Relaxed structures from a DFT study of these cases:
- the reaction C3H9OSi* + H2 → C3H10OSi + H* at a full inhibitor layer of chlorotrimethylsilane (bound by SiMe3Cl + H* → SiC3H9* + HCl; 2.7 per nm²) on amorphous Al2O3 with 7.2 OH per nm²
- the reaction C3H9Si* + H2 → C3H10Si + H* at a full inhibitor layer of chlorotrimethylsilane (bound by SiMe3Cl + H* → SiC3H9* + HCl; 2.7 per nm²) on amorphous Al2O3 with 7.2 OH per nm²
- H2 adsorbed on a full inhibitor layer of chlorotrimethylsilane (bound by SiMe3Cl + H* → SiC3H9* + HCl; 2.7 per nm²) on amorphous Al2O3 with 7.2 OH per nm²

They can include metastable forms and reference structures, such as a clean host or a free molecule. Learned potentials proposed many of the starting structures, and made any amorphous part.

A slab (Al36C6H30O61Si2), relaxed in r2SCAN+rVV10 with the first 52 atoms held:
135
Lattice="10.3634 0 0 -0.0736 10.699 0 0 0 30" pbc="T T F"
H 0.559 4.656 6
H 9.607 0.713 6.199
H 5.632 10.403 6.731
O 0.467 5.129 6.829
O 9.748 10.666 6.761
H 9.216 6.821 7.071
O 5.081 10.394 7.52
H 5.85 3.325 7.611
H 1.074 0.032 7.696
O 8.667 6.339 7.703
O 9.895 2.857 7.856
O 7.309 9.059 7.923
O 7.394 1.112 8.008
O 5.21 2.731 8.013
O 2.407 3.369 8.13
Al 9.449 4.684 8.081
Al 1.776 5.05 8.104
O 2.843 6.349 8.106
Al 8.641 10.293 8.097
O 1.708 0.529 8.281
Al 1.059 2.227 8.485
Al 5.694 1.061 8.626
O 7.882 4.029 8.639
O 9.609 8.793 8.656
Al 8.473 2.212 8.85
Al 5.698 9.097 8.78
Al 8.071 7.672 8.858
O 3.776 9.044 9.201
Al 3.864 3.176 9.336
O 0.419 4.942 9.326
O 9.387 0.712 9.424
Al 3.141 7.388 9.432
O 4.031 1.361 9.509
O 6.329 7.542 9.528
Al 2.936 10.63 9.5
O 5.972 10.427 9.972
Al 6.879 4.149 10.114
O 0.801 2.328 10.245
O 5.134 4.168 10.174
Al 10.305 8.272 10.16
O 1.593 7.613 10.329
O 9.011 7.104 10.36
O 7.605 2.534 10.503
O 2.728 4.054 10.619
Al 0.226 0.58 10.739
O 4.096 6.629 10.674
Al 0.954 4.024 10.781
O 1.936 10.629 10.955
O 7.274 5.504 11.122
Al 5.875 6.843 11.183
O 9.971 9.604 11.252
Al 4.009 4.947 11.604
Al 5.886 10.122 11.642
Al 8.892 5.932 11.702
O 10.053 4.544 11.953
Al 8.015 1.816 12.087
Al 1.988 7.266 12.083
O 9.744 1.33 12.209
O 6.371 8.451 12.196
O 4.39 10.532 12.504
O 6.89 0.55 12.578
O 2.475 5.648 12.57
O 5.236 5.969 12.617
O 0.265 7.417 12.661
Al 2.553 10.397 12.69
O 4.511 3.567 12.762
Al 10.096 9.121 12.898
O 2.728 8.536 13.063
O 7.628 3.124 13.174
O 2.311 1.427 13.326
O 8.611 5.918 13.516
O 0.876 10.228 13.534
Al 0.397 1.208 13.709
Al 3.494 2.591 13.83
Al 6.009 3.341 13.77
Al 9.669 4.351 13.812
Al 7.066 8.515 13.876
Al 5.35 0.236 14.045
O 8.816 8.614 13.962
O 0.311 2.914 14.336
Al 2.268 5.356 14.316
Al 5.131 6.152 14.318
O 5.077 1.916 14.491
O 0.545 5.504 14.536
Al 9.954 7.03 14.457
H 1.246 3.249 14.657
O 2.639 3.744 14.808
O 6.494 7.149 14.802
O 6.627 10.003 14.799
O 9.39 0.931 14.917
O 6.039 4.72 14.909
O 3.495 6.577 14.864
Al 2.836 8.336 14.936
O 3.881 9.981 14.908
Al 7.639 5.621 15.103
O 0.974 8.045 15.168
O 8.641 4.113 15.341
Al 8.055 10.658 15.675
Al 9.158 2.496 15.887
O 8.857 6.727 15.945
H 3.854 10.11 15.871
H 0.823 8.326 16.079
H 8.572 7.571 16.353
O 7.652 1.51 16.519
O 2.967 8.54 16.701
O 8.507 9.39 16.779
H 4.575 1.368 16.98
O 10.142 2.515 17.297
H 6.014 3.994 17.337
H 2.424 5.395 17.266
H 5.195 6.245 17.288
H 0.387 3.237 17.454
H 8.938 9.635 17.6
H 5.208 10.542 17.583
C 5.158 0.913 17.784
H 5.741 7.853 17.775
H 1.093 6.36 17.919
Si 6.811 1.757 17.955
C 2.151 6.109 18.05
C 5.047 7.043 18.02
Si 3.264 7.624 18.012
C 6.607 3.59 18.16
H 7.574 4.101 18.179
H 4.578 1 18.706
H 2.247 5.587 19.006
H 5.333 6.638 18.995
H 6.087 3.825 19.092
C 7.789 1 19.346
H 8.835 1.306 19.273
H 7.658 10.607 19.326
C 2.945 8.655 19.538
H 1.939 9.083 19.52
H 3.653 9.485 19.603
H 7.405 1.325 20.316
H 3.04 8.064 20.453
